Relaxed structures: Fm-3m SrSe(100) on P42/mmc PtS(101)

5 cells of SrSe(100) on 4 of PtS(101), with [031] along [1-2-1]; the film is strained by +0.7% and −0.5% in the plane and +0.2% along its normal. The learned potential PET-MAD placed the film on the substrate, for up to three pairs of terminations. DFT then relaxed up to 6 Å on each side of the interface, with the rest of the substrate held and the rest of the film rigid, and the same atoms of each slab alone.

The interface (64 Pt, 64 S, 30 Se and 30 Sr atoms), relaxed in r2SCAN+rVV10:
188
Lattice="6.9529 7.0396 0 -6.9529 7.0396 0 0 0 53.76" pbc="T T F"
S 0 3.448 6.626
S -3.477 10.487 6.626
S -0.001 10.487 6.626
S 3.476 10.487 6.626
Pt -1.739 2.14 7.418
Pt 1.737 2.14 7.418
Pt -3.474 5.553 7.434
Pt 0.003 5.553 7.434
Pt 3.479 5.553 7.434
Pt -1.739 9.18 7.418
Pt 1.737 9.18 7.418
Pt 0.002 12.593 7.434
S 0.001 0.762 8.082
S -3.476 7.801 8.082
S 0.001 7.801 8.082
S 3.477 7.801 8.082
S -3.475 5.122 9.637
S 0.002 5.122 9.637
S 3.478 5.122 9.637
S 0.002 12.162 9.637
Pt 0 0.27 10.356
Pt -1.736 3.781 10.352
Pt 1.74 3.781 10.352
Pt -3.476 7.31 10.356
Pt 0 7.31 10.356
Pt 3.477 7.31 10.356
Pt -1.736 10.821 10.352
Pt 1.74 10.821 10.352
S 0.002 2.452 11.113
S -3.475 9.491 11.113
S 0.002 9.491 11.113
S 3.478 9.491 11.113
S -3.476 6.826 12.618
S 0 6.826 12.618
S 3.476 6.826 12.618
S 0 13.865 12.618
Pt 0 1.975 13.374
Pt -5.215 5.495 13.374
Pt -1.738 5.495 13.374
Pt 1.738 5.495 13.374
Pt 5.215 5.495 13.374
Pt -3.476 9.015 13.374
Pt 0 9.015 13.374
Pt 3.476 9.015 13.374
S -3.476 4.164 14.13
S 0 4.164 14.13
S 3.476 4.164 14.13
S 0 11.204 14.13
S 0 1.503 15.641
S -3.476 8.543 15.641
S 0 8.543 15.641
S 3.476 8.543 15.641
Pt -3.476 3.692 16.397
Pt 0 3.692 16.397
Pt 3.476 3.692 16.397
Pt -5.215 7.212 16.397
Pt -1.738 7.212 16.397
Pt 1.738 7.212 16.397
Pt 5.215 7.212 16.397
Pt 0 10.732 16.397
S -3.476 5.881 17.153
S 0 5.881 17.153
S 3.476 5.881 17.153
S 0 12.921 17.153
S 0 3.22 18.664
S -3.476 10.259 18.664
S 0 10.259 18.664
S 3.476 10.259 18.664
Pt -1.738 1.889 19.42
Pt 1.738 1.889 19.42
Pt -3.476 5.409 19.42
Pt 0 5.409 19.42
Pt 3.476 5.409 19.42
Pt -1.738 8.929 19.42
Pt 1.738 8.929 19.42
Pt 0 12.449 19.42
S 0 0.558 20.176
S -3.476 7.598 20.176
S 0 7.598 20.176
S 3.476 7.598 20.176
S -3.476 4.937 21.687
S 0 4.937 21.687
S 3.476 4.937 21.687
S 0 11.976 21.687
Pt 0 0.086 22.443
Pt -1.738 3.606 22.443
Pt 1.738 3.606 22.443
Pt -3.476 7.126 22.443
Pt 0 7.126 22.443
Pt 3.476 7.126 22.443
Pt -1.738 10.646 22.443
Pt 1.738 10.646 22.443
S 0 2.275 23.199
S -3.476 9.315 23.199
S 0 9.315 23.199
S 3.476 9.315 23.199
S -3.503 6.652 24.718
S -0.002 6.66 24.708
S 3.5 6.66 24.721
S -0.025 13.686 24.724
Pt -0.009 1.813 25.458
Pt -5.242 5.337 25.546
Pt -1.748 5.326 25.499
Pt 1.752 5.339 25.49
Pt -3.523 8.857 25.472
Pt 0 8.867 25.463
Pt 3.483 8.863 25.474
Pt 5.207 5.33 25.571
S -3.515 3.988 26.248
S 0.036 3.99 26.204
S 3.458 3.978 26.302
S -0.012 11.02 26.343
S -0.08 1.314 27.71
S -3.596 8.348 27.703
S -0.007 8.335 27.66
S 3.547 8.386 27.728
Pt 5.187 6.881 28.233
Pt 1.74 6.99 28.245
Pt -5.282 6.919 28.283
Pt -1.796 7.018 28.257
Pt -3.135 3.575 28.483
Pt -0.199 3.591 28.458
Pt 3.248 3.47 28.553
Pt -0.028 10.396 28.585
S -0.032 5.765 29.039
S 3.428 5.646 29.112
S -3.497 5.713 29.082
S -0.07 12.643 29.137
Se -1.557 3.561 30.584
Sr 0.076 1.107 31.042
Se -0.142 9.021 31.03
Se 2.724 2.989 31.096
Sr 1.587 5.959 31.425
Sr -2.806 7.333 31.382
Sr 2.618 10.018 31.513
Sr -1.483 11.688 31.522
Se 4.148 7.387 31.87
Se -5.371 5.739 31.961
Se 1.289 5.868 34.549
Se 0.003 1.698 34.637
Sr 2.737 3.047 34.584
Se -2.719 7.298 34.584
Sr -0.021 8.753 34.627
Sr -1.438 4.416 34.702
Sr 4.169 7.305 34.747
Se 2.754 10.096 34.708
Se -1.46 11.487 34.683
Sr -5.594 5.91 34.78
Sr -0.025 1.658 37.787
Se 2.756 3.066 37.787
Se -1.415 4.474 37.787
Se -5.587 5.882 37.787
Sr 1.366 5.882 37.787
Sr -2.806 7.29 37.787
Se 4.147 7.29 37.787
Se -0.025 8.698 37.787
Sr 2.756 10.106 37.787
Sr -1.415 11.514 37.787
Se -0.025 1.658 40.92
Sr 2.756 3.066 40.92
Sr -1.415 4.474 40.92
Sr -5.587 5.882 40.92
Se 1.366 5.882 40.92
Se -2.806 7.29 40.92
Sr 4.147 7.29 40.92
Sr -0.025 8.698 40.92
Se 2.756 10.106 40.92
Se -1.415 11.514 40.92
Se 2.757 3.07 44.029
Se -1.414 4.478 44.029
Se -5.586 5.886 44.029
Se 4.148 7.294 44.029
Se -0.024 8.702 44.029
Sr -0.02 1.663 44.054
Sr 1.37 5.887 44.054
Sr -2.802 7.295 44.054
Sr 2.761 10.111 44.054
Sr -1.411 11.519 44.054
Sr 2.758 3.069 47.089
Sr -1.414 4.477 47.089
Sr -5.586 5.885 47.089
Sr 4.148 7.293 47.089
Sr -0.023 8.701 47.089
Se -0.024 1.662 47.171
Se 1.367 5.886 47.171
Se -2.805 7.294 47.171
Se 2.758 10.109 47.171
Se -1.414 11.517 47.171

The strained slab of Fm-3m SrSe(100) alone (30 Se and 30 Sr atoms), relaxed in r2SCAN+rVV10:
60
Lattice="6.9529 7.0396 0 -6.9529 7.0396 0 0 0 28.8" pbc="T T F"
Se 2.74 3.082 6.583
Se -1.431 4.49 6.583
Se -5.603 5.898 6.583
Se 4.131 7.306 6.583
Se -0.041 8.714 6.583
Sr -0.04 1.674 6.664
Sr 1.35 5.897 6.664
Sr -2.821 7.305 6.664
Sr 2.741 10.121 6.664
Sr -1.431 11.529 6.664
Se -0.043 1.675 9.725
Sr 2.74 3.082 9.699
Sr -1.432 4.489 9.699
Sr -5.604 5.897 9.699
Se 1.348 5.898 9.725
Se -2.824 7.306 9.725
Sr 4.13 7.305 9.699
Sr -0.042 8.713 9.699
Se 2.739 10.122 9.725
Se -1.433 11.53 9.725
Sr -0.042 1.671 12.833
Se 2.739 3.079 12.833
Se -1.432 4.487 12.833
Se -5.604 5.895 12.833
Sr 1.349 5.895 12.833
Sr -2.823 7.303 12.833
Se 4.13 7.303 12.833
Se -0.042 8.711 12.833
Sr 2.739 10.119 12.833
Sr -1.432 11.527 12.833
Se -0.042 1.671 15.966
Sr 2.739 3.079 15.966
Sr -1.432 4.487 15.966
Sr -5.604 5.895 15.966
Se 1.349 5.895 15.966
Se -2.823 7.303 15.966
Sr 4.13 7.303 15.966
Sr -0.042 8.711 15.966
Se 2.739 10.119 15.966
Se -1.432 11.527 15.966
Sr -0.037 1.676 19.1
Se 2.74 3.083 19.075
Se -1.431 4.491 19.075
Se -5.603 5.899 19.075
Sr 1.353 5.9 19.1
Sr -2.819 7.308 19.1
Se 4.131 7.307 19.075
Se -0.041 8.715 19.075
Sr 2.744 10.124 19.1
Sr -1.428 11.532 19.1
Sr 2.741 3.082 22.135
Sr -1.431 4.49 22.135
Sr -5.603 5.898 22.135
Sr 4.131 7.306 22.135
Sr -0.04 8.714 22.135
Se -0.041 1.675 22.217
Se 1.35 5.899 22.217
Se -2.822 7.307 22.217
Se 2.741 10.122 22.217
Se -1.431 11.53 22.217
